Relaxed crystal structures

Sm6MoO12 (R-3), relaxed in r2SCAN:
{"group": "R-3", "cell": {"a": 9.979, "c": 9.572}, "sites": [["Sm", "18f", 0.0454, 0.257, 0.6444], ["Mo", "3a", 0, 0, 0], ["O", "18f", 0.0357, 0.225, 0.4023], ["O", "18f", 0.0397, 0.1802, 0.8906]]}
